Relaxed point defects in CuAl5Te8 (C2)

Each is one defect in a periodic cell, named by the atoms that it adds and removes. Nearby atoms may have rearranged, and its site needn't be the most stable one. Unless it was free, the lattice is the bulk crystal's, which may come from another functional.

Al in place of one Te atom (Al21Cu4Te31, charge +3), relaxed in r2SCAN+rVV10:
56
Lattice="-8.4156 0 -8.4637 8.4767 0 -8.4363 8.4462 -11.8235 0.0137" pbc="T T T"
Al 6.323 -8.791 -14.77
Te 4.113 -7.456 -14.822
Al 1.92 -2.975 -14.829
Te 10.567 -10.277 -12.846
Te 6.372 -4.327 -12.84
Al 4.275 -6.009 -12.678
Al 0.063 -5.943 -12.656
Al 4.295 -11.803 -12.626
Al 0.026 -0.088 -12.629
Te 6.428 -10.247 -12.524
Te 2.15 -4.334 -12.544
Al 6.47 -2.95 -10.591
Te -4.238 -1.587 -10.552
Te 0.228 -1.578 -10.554
Al 10.667 -8.873 -10.521
Al 2.27 -8.846 -10.493
Te -0.037 -7.489 -10.513
Te 8.375 -7.474 -10.531
Te 4.468 -7.415 -10.49
Al -1.956 -2.977 -10.519
Te 4.199 -1.568 -10.536
Te 6.405 -10.306 -8.553
Te 2.225 -4.335 -8.595
Al 12.686 -11.693 -8.457
Te 10.642 -4.357 -8.547
Cu 0.033 -0.004 -8.484
Al 4.244 -11.728 -8.447
Te 14.9 -10.316 -8.447
Cu -4.155 -5.888 -8.407
Cu 4.22 -5.925 -8.403
Al 0.051 -5.773 -8.442
Al 8.536 -5.85 -8.416
Te 2.045 -10.334 -8.336
Te 10.536 -10.275 -8.328
Te -2.111 -4.333 -8.31
Te 6.396 -4.271 -8.288
Al 7.641 -1.936 -7.083
Al 6.282 -8.903 -6.361
Te 4.122 -7.468 -6.373
Al 2.112 -3.014 -6.368
Te -4.26 -1.587 -6.362
Te -0.011 -1.509 -6.377
Te 4.474 -1.529 -6.354
Te 0.151 -7.461 -6.346
Te 8.573 -7.511 -6.327
Te 6.375 -4.344 -4.356
Te 10.594 -10.227 -4.328
Al 4.238 -11.822 -4.225
Al 4.264 -6.04 -4.23
Al 0.038 -5.886 -4.222
Al 0.065 -0.075 -4.203
Te 6.378 -10.277 -4.059
Te 2.198 -4.35 -4.081
Te 0.24 -1.648 -2.067
Te 4.333 -7.406 -2.017
Cu -0.058 -0.063 -0.129

Al in place of one Te atom (Al21Cu4Te31, charge -1), relaxed in r2SCAN+rVV10:
56
Lattice="-8.4156 0 -8.4637 8.4767 0 -8.4363 8.4462 -11.8235 0.0137" pbc="T T T"
Cu 4.312 -5.948 -16.863
Al 6.289 -8.907 -14.77
Te 4.14 -7.458 -14.794
Al 2.096 -2.922 -14.797
Te -0.09 -1.535 -14.844
Te 10.533 -10.316 -12.758
Te 6.396 -4.32 -12.788
Al 12.708 -11.816 -12.632
Al 4.302 -6.026 -12.648
Te 2.192 -4.363 -12.55
Al -0.03 -0.18 -12.636
Te 6.335 -10.335 -12.542
Te -0.015 -7.497 -10.555
Al 2.258 -8.904 -10.539
Al 10.679 -8.887 -10.516
Te 4.424 -7.458 -10.504
Te 8.413 -7.455 -10.526
Al -2.212 -3.127 -10.52
Al 6.582 -2.925 -10.509
Te -0.008 -1.629 -10.5
Te 4.252 -1.564 -10.527
Al -4.173 -1.518 -10.498
Te 6.333 -10.327 -8.561
Te 2.218 -4.376 -8.587
Al 4.093 -11.771 -8.483
Te 14.841 -10.251 -8.536
Cu 4.299 -5.909 -8.451
Al 8.551 -5.737 -8.462
Te 10.736 -4.299 -8.547
Cu -0.041 -0.036 -8.482
Cu 0.029 -11.776 -8.434
Al 12.682 -11.689 -8.44
Te 10.481 -10.32 -8.358
Al 0.083 -5.841 -8.438
Te 2.034 -10.164 -8.281
Te -2.074 -4.462 -8.284
Te 6.367 -4.348 -8.344
Al 6.261 -8.89 -6.419
Te 4.101 -7.464 -6.403
Te 8.577 -7.483 -6.407
Al 2.057 -2.937 -6.428
Te -0.126 -1.538 -6.38
Te 4.321 -1.549 -6.414
Te 0.114 -7.502 -6.301
Te -4.114 -1.538 -6.311
Te 10.521 -10.185 -4.414
Te 6.369 -4.431 -4.386
Al 0.042 -0.067 -4.253
Al 4.28 -6.071 -4.246
Al 8.497 -5.957 -4.245
Al 0.051 -5.878 -4.219
Al 4.09 -0.119 -4.161
Te 6.37 -10.25 -4.104
Te 2.221 -4.333 -4.135
Te 4.356 -7.456 -2.056
Te 0.271 -1.456 -2.064

Al in place of one Te atom (Al21Cu4Te31, charge -3), loosely relaxed in r2SCAN+rVV10:
56
Lattice="-8.4156 0 -8.4637 8.4767 0 -8.4363 8.4462 -11.8235 0.0137" pbc="T T T"
Al 6.313 -8.945 -14.774
Te 4.175 -7.456 -14.839
Al 2.136 -2.875 -14.827
Te -0.054 -1.5 -14.835
Te 10.621 -10.275 -12.791
Te 6.382 -4.347 -12.812
Al 4.285 -6.038 -12.683
Te 2.191 -4.361 -12.595
Al 0.044 -0.098 -12.636
Te 6.412 -10.307 -12.535
Al -4.161 -0.376 -11.991
Al 2.232 -8.911 -10.536
Al 10.735 -8.89 -10.521
Te 8.434 -7.475 -10.539
Te -0.011 -7.444 -10.545
Te 4.394 -7.435 -10.515
Al 6.455 -2.956 -10.527
Al -2.447 -2.499 -10.502
Te 0.084 -1.588 -10.537
Te 4.174 -1.556 -10.523
Al -4.187 -0.15 -9.064
Te 6.396 -10.316 -8.586
Te 14.871 -10.28 -8.544
Al 0.015 -5.721 -8.467
Te 10.685 -4.371 -8.526
Te 2.228 -4.348 -8.536
Cu 0.031 -0.003 -8.507
Cu 0.108 -11.76 -8.442
Al 12.725 -11.749 -8.354
Te 2.212 -10.283 -8.358
Cu -4.089 -5.889 -8.435
Cu 4.282 -5.913 -8.434
Al 8.491 -5.793 -8.434
Te -2.095 -4.282 -8.417
Te 10.564 -10.29 -8.341
Te 6.337 -4.346 -8.329
Al 6.257 -8.941 -6.423
Te 0.1 -7.489 -6.398
Te 4.126 -7.45 -6.369
Te 8.556 -7.51 -6.35
Al 2.107 -2.878 -6.385
Te -4.105 -1.499 -6.442
Te -0.095 -1.507 -6.384
Te 4.33 -1.491 -6.243
Te 10.648 -10.294 -4.309
Al 0.036 -5.932 -4.266
Te 6.356 -4.312 -4.28
Al -4.181 -0.049 -4.274
Al 4.333 -5.993 -4.237
Al 8.427 -5.891 -4.235
Al 0.102 -0.062 -4.238
Te 6.389 -10.275 -4.106
Te 2.168 -4.364 -4.128
Te 4.384 -7.415 -2.062
Te 0.121 -1.508 -2.061
Al 3.4 -2.166 -1.977

Al in place of one Te atom (Al21Cu4Te31, charge +2, atomic moments summing to 0.6 μB), relaxed in r2SCAN+rVV10:
56
Lattice="-8.4156 0 -8.4637 8.4767 0 -8.4363 8.4462 -11.8235 0.0137" pbc="T T T"
Cu 4.194 -5.796 -16.762
Al 6.346 -8.872 -14.777
Te 4.148 -7.479 -14.8
Al 1.751 -2.639 -14.484
Te 6.352 -4.36 -12.859
Al 0.339 -0.551 -12.929
Te 10.618 -10.327 -12.817
Te 6.691 -10.531 -12.703
Al 4.255 -6.039 -12.652
Al 4.392 -11.82 -12.623
Al 0.067 -5.935 -12.637
Te 2.164 -4.369 -12.432
Al 6.47 -2.959 -10.629
Te 4.215 -1.553 -10.553
Al 2.275 -8.867 -10.48
Al 10.659 -8.888 -10.527
Te -0.034 -7.505 -10.505
Te 4.48 -7.464 -10.485
Te 8.383 -7.449 -10.495
Al -1.937 -2.98 -10.504
Te -4.231 -1.599 -10.542
Te 0.222 -1.574 -10.525
Te 6.38 -10.293 -8.57
Te 14.831 -10.234 -8.568
Te 2.212 -4.362 -8.563
Cu 8.459 -11.808 -8.485
Al 12.668 -11.679 -8.466
Al 4.23 -11.74 -8.426
Cu 4.218 -5.945 -8.411
Al 0.035 -5.793 -8.428
Al 8.554 -5.782 -8.386
Te 2.017 -10.354 -8.325
Te 10.517 -10.265 -8.318
Te -2.131 -4.357 -8.309
Te 6.348 -4.305 -8.343
Te 10.543 -4.146 -8.253
Al 7.513 -1.829 -7.3
Al 6.293 -8.875 -6.385
Te 4.12 -7.459 -6.353
Al 2.073 -3.012 -6.364
Te -0.052 -1.505 -6.412
Te 4.411 -1.537 -6.373
Te 0.155 -7.481 -6.336
Te 8.587 -7.488 -6.325
Te -4.233 -1.572 -6.318
Te 10.669 -10.246 -4.317
Te 6.372 -4.339 -4.348
Al 0.098 -0.065 -4.26
Al 4.321 -11.776 -4.224
Al 4.256 -6.029 -4.205
Al 0.026 -5.903 -4.215
Te 6.449 -10.227 -4.085
Te 2.177 -4.351 -4.069
Te 0.229 -1.633 -2.148
Te 4.265 -7.33 -1.958
Cu -0.122 0.001 -0.25

Al in place of one Te atom (Al21Cu4Te31, charge -2, atomic moments summing to 0.3 μB), loosely relaxed in r2SCAN+rVV10:
56
Lattice="-8.4156 0 -8.4637 8.4767 0 -8.4363 8.4462 -11.8235 0.0137" pbc="T T T"
Al 6.297 -8.926 -14.769
Te 4.153 -7.457 -14.82
Al 2.119 -2.902 -14.828
Te -0.073 -1.52 -14.844
Te 10.558 -10.297 -12.768
Te 6.388 -4.325 -12.797
Al 4.302 -6.033 -12.67
Al 4.265 -0.008 -12.656
Te 2.199 -4.367 -12.586
Al -0.008 -0.152 -12.636
Te 6.36 -10.325 -12.533
Al -4.298 -0.198 -12.413
Al 2.244 -8.901 -10.54
Al 10.691 -8.879 -10.519
Te -0.012 -7.471 -10.549
Te 4.411 -7.45 -10.514
Te 8.419 -7.451 -10.526
Al -2.231 -2.937 -10.517
Al 6.515 -2.927 -10.515
Al -4.5 -1.814 -10.47
Te 0.083 -1.62 -10.52
Te 4.2 -1.557 -10.515
Al -4.317 -0.023 -8.678
Te 6.342 -10.325 -8.58
Te 10.73 -4.288 -8.581
Cu 0.048 -11.775 -8.45
Te 14.847 -10.261 -8.541
Te 2.238 -4.369 -8.546
Cu -0.03 -0.033 -8.5
Al 12.687 -11.702 -8.405
Te 10.498 -10.304 -8.357
Cu -4.144 -5.915 -8.437
Cu 4.308 -5.918 -8.442
Al 0.077 -5.804 -8.437
Al 8.552 -5.742 -8.443
Te 2.08 -10.196 -8.309
Te -2.062 -4.409 -8.325
Te 6.361 -4.348 -8.34
Al 6.256 -8.92 -6.423
Te 4.113 -7.458 -6.384
Te 8.567 -7.505 -6.387
Al 2.08 -2.915 -6.39
Te -0.111 -1.525 -6.383
Te 4.325 -1.518 -6.351
Te 0.112 -7.505 -6.331
Te -4.109 -1.515 -6.343
Te 10.553 -10.216 -4.381
Te 6.381 -4.39 -4.353
Al 4.299 -6.031 -4.238
Al 0.049 -5.892 -4.239
Al 8.481 -5.94 -4.249
Al 0.052 -0.072 -4.242
Te 6.373 -10.258 -4.101
Te 2.2 -4.335 -4.109
Te 4.366 -7.44 -2.058
Te 0.2 -1.492 -2.068

Al in place of one Cu atom (Al21Cu3Te32, charge +2), relaxed in r2SCAN+rVV10:
56
Lattice="-8.4156 0 -8.4637 8.4767 0 -8.4363 8.4462 -11.8235 0.0137" pbc="T T T"
Al 6.316 -8.799 -14.751
Te 4.127 -7.445 -14.846
Al 2.129 -3.028 -14.845
Te -0.094 -1.571 -14.785
Te 10.595 -10.243 -12.796
Te 6.362 -4.348 -12.799
Al 4.27 -11.811 -12.668
Al 4.275 -6.048 -12.669
Al 8.502 -5.906 -12.643
Al 0.06 -0.058 -12.608
Te 6.404 -10.248 -12.527
Te 2.18 -4.36 -12.548
Al 2.227 -8.802 -10.595
Te -4.264 -1.571 -10.556
Al 10.7 -8.858 -10.502
Te -0.063 -7.461 -10.54
Te 4.417 -7.452 -10.494
Te 8.397 -7.489 -10.524
Al -1.968 -2.978 -10.521
Al 6.411 -3.037 -10.491
Te 4.176 -1.581 -10.54
Te 0.195 -1.549 -10.516
Te 6.418 -10.27 -8.559
Te 10.645 -4.369 -8.583
Te 2.205 -4.346 -8.576
Te 14.829 -10.233 -8.541
Al 0.035 -5.751 -8.452
Cu 0.028 -0.014 -8.451
Al 4.318 -11.759 -8.442
Al 12.644 -11.757 -8.424
Cu 4.24 -5.917 -8.442
Al 8.479 -5.799 -8.438
Al 8.475 -0.012 -8.436
Te 10.536 -10.275 -8.321
Te 2.128 -10.243 -8.346
Te -2.14 -4.353 -8.326
Te 6.307 -4.379 -8.29
Al 6.257 -8.854 -6.378
Te 0.129 -7.456 -6.356
Te 4.092 -7.449 -6.387
Al 2.032 -2.971 -6.38
Te -4.104 -1.583 -6.35
Te -0.137 -1.548 -6.382
Te 8.559 -7.485 -6.345
Te 4.335 -1.573 -6.336
Te 10.563 -10.238 -4.364
Te 6.32 -4.349 -4.347
Al 0.017 -0.056 -4.295
Al 4.239 -11.818 -4.217
Al 4.242 -6.048 -4.22
Al 8.447 -5.907 -4.226
Te 6.369 -10.252 -4.093
Te 2.16 -4.355 -4.101
Te 4.387 -7.45 -2.051
Te 0.146 -1.567 -2.114
Cu 4.232 -5.911 -0.002

One interstitial Cu atom (Al40Cu9Te64, charge +1), relaxed in r2SCAN+rVV10:
113
Lattice="-8.4156 11.8235 -8.4637 -8.4156 -11.8235 -8.4637 -8.4767 11.8235 8.4363" pbc="T T T"
Te -14.76 1.552 -12.827
Al -16.89 5.882 -12.713
Te -12.707 -1.564 -10.562
Te -16.928 4.334 -10.576
Al -18.908 8.822 -10.56
Cu -14.795 8.848 -10.569
Al -14.628 2.934 -10.549
Te -12.464 4.358 -10.522
Te -10.466 1.547 -8.575
Al -8.424 -5.776 -8.473
Al -12.636 0.132 -8.47
Cu -12.568 5.855 -8.451
Al -16.906 6.007 -8.483
Te -14.665 7.375 -8.489
Cu -8.421 11.813 -8.461
Te -10.584 -4.353 -8.352
Te -14.803 1.553 -8.358
Te -19.03 7.47 -8.354
Cu -16.876 11.868 -8.402
Te -10.57 7.459 -8.337
Te -8.349 -7.487 -6.387
Te -12.573 -1.569 -6.38
Te -8.601 -1.545 -6.414
Al -10.632 2.95 -6.394
Te -16.793 4.342 -6.384
Te -12.805 4.348 -6.391
Te -8.342 4.342 -6.366
Al -14.864 8.914 -6.359
Al -6.422 8.861 -6.38
Te -21.019 10.254 -6.393
Te -17.043 10.283 -6.406
Te -12.561 10.262 -6.375
Te -8.582 10.281 -6.403
Te -10.574 -4.355 -4.384
Te -14.797 1.551 -4.37
Te -6.343 1.574 -4.364
Te -19.017 7.472 -4.379
Te -10.569 7.47 -4.366
Te -14.789 13.383 -4.379
Al -8.423 -0.096 -4.292
Al -12.656 0.004 -4.253
Al -16.882 5.923 -4.252
Al -21.096 11.826 -4.259
Al -21.044 17.561 -4.255
Te -6.289 -4.412 -4.222
Al -12.644 5.779 -4.241
Al -4.21 5.782 -4.234
Al -8.427 5.923 -4.238
Al -16.877 11.702 -4.24
Al -8.43 11.686 -4.239
Al -12.648 11.839 -4.232
Al -12.669 17.596 -4.25
Te -10.514 1.562 -4.106
Te -14.735 7.47 -4.12
Te -6.289 7.473 -4.097
Te -18.962 13.386 -4.121
Te -10.508 13.386 -4.113
Te -12.743 -1.562 -2.113
Te -4.227 -1.522 -2.1
Al -14.664 2.951 -2.096
Al -6.219 2.969 -2.075
Te -16.957 4.345 -2.126
Te -12.502 4.37 -2.08
Te -8.51 4.351 -2.105
Te -4.055 4.375 -2.069
Al -18.889 8.871 -2.103
Al -10.434 8.868 -2.089
Te -16.72 10.28 -2.089
Te -12.734 10.254 -2.115
Te -8.273 10.286 -2.073
Al -14.66 14.779 -2.097
Te -16.958 16.169 -2.121
Te -12.495 16.198 -2.083
Al -18.853 20.634 -2.104
Te -8.396 -1.437 -2.044
Te -2.059 1.547 -0.116
Te -10.52 1.568 -0.124
Te -14.719 7.446 -0.15
Te -6.276 7.461 -0.12
Te -10.491 13.377 -0.125
Te -14.72 19.29 -0.132
Al -12.678 0.134 -0.009
Al -4.236 0.165 0.038
Cu -12.658 5.901 -0.021
Cu -4.221 5.908 -0.01
Al -8.447 6.052 -0.011
Cu -16.885 11.821 -0.036
Cu -8.441 11.816 -0.014
Al -12.664 11.971 -0.041
Cu -12.672 17.727 -0.022
Al -16.875 17.858 -0.023
Te -14.845 1.551 0.089
Te -6.399 1.57 0.117
Te -10.615 7.47 0.098
Te -14.834 13.381 0.093
Te -12.842 4.366 2.037
Te -4.393 4.373 2.047
Al -14.893 8.915 1.979
Te -8.617 10.279 2.043
Te -12.838 16.197 2.039
Al -10.673 2.957 2.066
Al -2.235 2.951 2.069
Te -8.378 4.345 2.075
Al -6.453 8.863 2.061
Te -12.59 10.26 2.053
Al -10.68 14.778 2.056
Te -10.592 7.462 4.07
Al -8.441 5.911 4.208
Al -8.463 11.681 4.205
Al -12.688 11.855 4.159
Te -6.319 7.481 4.349
Te -10.544 13.382 4.34
Te -8.322 10.284 6.378

Cu in place of one Al atom (Al39Cu9Te64, charge -2), relaxed in r2SCAN+rVV10:
112
Lattice="-8.4156 11.8235 -8.4637 -8.4156 -11.8235 -8.4637 -8.4767 11.8235 8.4363" pbc="T T T"
Te -14.764 1.588 -12.798
Al -12.647 0.025 -12.683
Al -20.995 5.844 -12.725
Al -12.7 5.845 -12.686
Te -12.686 -1.564 -10.561
Te -16.938 4.376 -10.619
Te -12.483 4.369 -10.555
Al -18.882 8.775 -10.638
Al -14.708 3.034 -10.508
Te -10.466 1.539 -8.564
Al -16.872 5.979 -8.562
Te -14.706 7.444 -8.584
Cu -16.862 0.005 -8.481
Cu -8.407 -0.018 -8.455
Al -12.65 0.136 -8.46
Cu -21.067 5.9 -8.488
Cu -12.638 5.905 -8.493
Al -8.422 6.051 -8.47
Al -8.41 -5.842 -8.382
Te -10.573 -4.373 -8.35
Te -14.8 1.553 -8.352
Te -19.011 7.463 -8.382
Te -10.582 7.474 -8.352
Al -10.571 -8.789 -6.431
Te -12.558 -1.572 -6.384
Te -8.543 -1.564 -6.407
Al -10.65 2.946 -6.387
Te -16.797 4.349 -6.388
Te -8.355 4.348 -6.374
Te -12.802 4.382 -6.417
Al -14.875 8.839 -6.412
Al -6.423 8.875 -6.389
Te -21.026 10.273 -6.387
Te -17.028 10.28 -6.419
Te -12.592 10.258 -6.384
Te -8.579 10.299 -6.396
Te -8.339 -7.447 -6.329
Al -6.397 -3.047 -6.301
Te -10.537 -4.377 -4.404
Te -6.353 1.538 -4.352
Te -14.785 1.552 -4.366
Te -19.012 7.462 -4.385
Te -10.573 7.465 -4.363
Te -14.796 13.376 -4.37
Al -16.877 5.891 -4.254
Al -16.879 11.684 -4.255
Al -12.632 11.849 -4.261
Cu -8.432 -5.905 -4.246
Al -8.432 -0.179 -4.24
Al -12.655 -0.016 -4.237
Al -12.664 5.771 -4.242
Al -8.431 5.919 -4.24
Al -8.432 11.737 -4.243
Te -6.325 -4.373 -4.071
Te -10.51 1.539 -4.121
Te -14.744 7.464 -4.117
Te -6.29 7.469 -4.11
Te -18.96 13.378 -4.131
Te -10.516 13.414 -4.138
Te -12.738 -1.568 -2.105
Te -8.321 -1.564 -2.073
Te -4.304 -1.573 -2.1
Al -6.213 2.945 -2.087
Al -14.679 2.952 -2.084
Te -16.958 4.35 -2.12
Te -8.507 4.348 -2.107
Te -12.504 4.363 -2.081
Te -4.062 4.382 -2.063
Al -18.881 8.839 -2.092
Al -10.439 8.872 -2.087
Te -16.729 10.281 -2.09
Te -12.725 10.273 -2.123
Te -8.285 10.301 -2.088
Al -14.65 14.795 -2.102
Te -16.956 16.172 -2.123
Te -12.505 16.213 -2.101
Al -18.898 20.689 -2.115
Te -10.507 1.549 -0.107
Te -2.065 1.546 -0.117
Te -14.744 7.46 -0.117
Te -6.28 7.47 -0.118
Te -10.506 13.382 -0.144
Te -14.72 19.275 -0.124
Cu -16.891 0.005 -0.029
Cu -8.457 -0.018 -0.026
Al -12.683 0.134 -0.038
Al -4.216 0.134 -0.02
Cu -12.687 5.903 -0.02
Cu -4.222 5.906 0.011
Al -8.445 6.052 -0.008
Al -12.662 11.957 -0.005
Te -6.397 1.542 0.093
Te -14.835 1.566 0.111
Te -10.62 7.459 0.092
Te -14.834 13.377 0.074
Te -8.602 10.29 2.042
Al -10.661 14.777 2.045
Te -12.838 16.184 2.038
Al -10.689 2.973 2.063
Te -8.382 4.348 2.078
Te -12.836 4.388 2.056
Te -4.383 4.367 2.072
Al -6.442 8.867 2.076
Te -12.6 10.254 2.059
Te -10.596 7.463 4.085
Al -8.461 5.932 4.21
Al -8.463 11.695 4.208
Al -12.685 11.807 4.193
Al -12.677 17.594 4.196
Te -6.328 7.465 4.341
Te -10.556 13.378 4.329
Te -8.323 10.291 6.375

One Cu vacancy (Al40Cu7Te64, charge -1), relaxed in r2SCAN+rVV10:
111
Lattice="-8.4156 11.8235 -8.4637 -8.4156 -11.8235 -8.4637 -8.4767 11.8235 8.4363" pbc="T T T"
Te -14.776 1.539 -12.822
Te -12.699 -1.562 -10.565
Al -14.631 2.935 -10.559
Te -16.921 4.342 -10.572
Al -18.858 8.872 -10.556
Te -12.48 4.372 -10.538
Te -10.472 1.548 -8.572
Te -14.696 7.457 -8.576
Al -8.417 -5.809 -8.464
Al -12.642 0.129 -8.466
Cu -12.632 5.908 -8.477
Al -16.863 6.04 -8.477
Al -8.415 6.072 -8.464
Cu -16.857 11.814 -8.48
Te -10.576 -4.369 -8.357
Te -14.804 1.554 -8.36
Te -19.025 7.465 -8.371
Te -10.586 7.474 -8.37
Te -8.532 10.365 -6.484
Te -8.365 -7.501 -6.374
Al -6.42 -2.962 -6.386
Te -12.567 -1.574 -6.38
Te -8.581 -1.541 -6.404
Al -10.642 2.955 -6.39
Te -16.799 4.341 -6.386
Te -12.801 4.376 -6.415
Te -8.356 4.357 -6.378
Al -14.861 8.873 -6.398
Al -6.454 8.897 -6.371
Te -21.015 10.259 -6.393
Te -17.031 10.281 -6.419
Te -12.582 10.267 -6.394
Te -10.57 -4.36 -4.361
Te -14.786 1.548 -4.378
Te -6.342 1.561 -4.361
Te -19.008 7.454 -4.375
Te -10.562 7.487 -4.391
Te -14.795 13.372 -4.373
Al -8.437 -5.922 -4.254
Al -12.64 5.788 -4.252
Al -8.453 11.644 -4.281
Al -16.886 11.692 -4.258
Al -21.106 11.832 -4.272
Al -12.646 11.823 -4.253
Al -21.1 17.591 -4.275
Al -8.424 -0.131 -4.24
Al -12.658 0 -4.242
Al -4.199 0.007 -4.221
Al -4.209 5.77 -4.223
Al -16.867 5.901 -4.24
Al -8.423 5.937 -4.246
Al -12.67 17.612 -4.247
Te -6.298 -4.366 -4.112
Te -10.513 1.555 -4.112
Te -14.737 7.469 -4.124
Te -6.278 7.472 -4.099
Te -18.964 13.389 -4.124
Te -10.521 13.376 -4.111
Te -12.721 -1.557 -2.103
Te -4.289 -1.565 -2.102
Te -8.274 -1.541 -2.079
Al -14.627 2.918 -2.068
Al -6.207 2.954 -2.079
Te -16.938 4.323 -2.121
Te -12.487 4.382 -2.096
Te -8.498 4.355 -2.117
Te -4.034 4.355 -2.064
Al -18.887 8.859 -2.104
Al -10.435 8.864 -2.1
Te -12.738 10.25 -2.116
Te -16.728 10.284 -2.093
Te -8.284 10.29 -2.076
Al -14.664 14.777 -2.1
Te -16.949 16.182 -2.118
Te -12.509 16.202 -2.083
Al -18.851 20.72 -2.119
Te -10.488 1.548 -0.122
Te -14.732 7.448 -0.126
Te -6.276 7.459 -0.106
Te -10.504 13.373 -0.124
Te -14.717 19.291 -0.113
Al -12.691 0.175 -0.009
Al -4.199 0.176 -0.022
Te -14.896 1.457 0.021
Te -1.992 1.454 -0.044
Cu -12.668 5.897 -0.022
Cu -4.221 5.898 -0.009
Al -8.447 6.047 -0.015
Cu -16.891 11.816 -0.029
Cu -8.446 11.818 -0.016
Al -12.669 11.952 -0.027
Cu -12.669 17.731 -0.018
Te -6.399 1.557 0.102
Te -10.616 7.464 0.087
Te -14.835 13.377 0.088
Al -2.262 2.921 2.039
Te -12.858 4.352 2.03
Te -8.611 10.289 2.043
Te -12.827 16.194 2.042
Al -10.683 2.954 2.053
Te -8.39 4.355 2.083
Te -4.405 4.38 2.062
Al -6.456 8.867 2.074
Te -12.606 10.261 2.071
Al -10.675 14.76 2.07
Te -10.613 7.465 4.078
Al -8.465 5.935 4.214
Al -8.441 11.643 4.247
Te -10.531 13.366 4.336
Te -6.33 7.493 4.368
Te -8.361 10.371 6.454
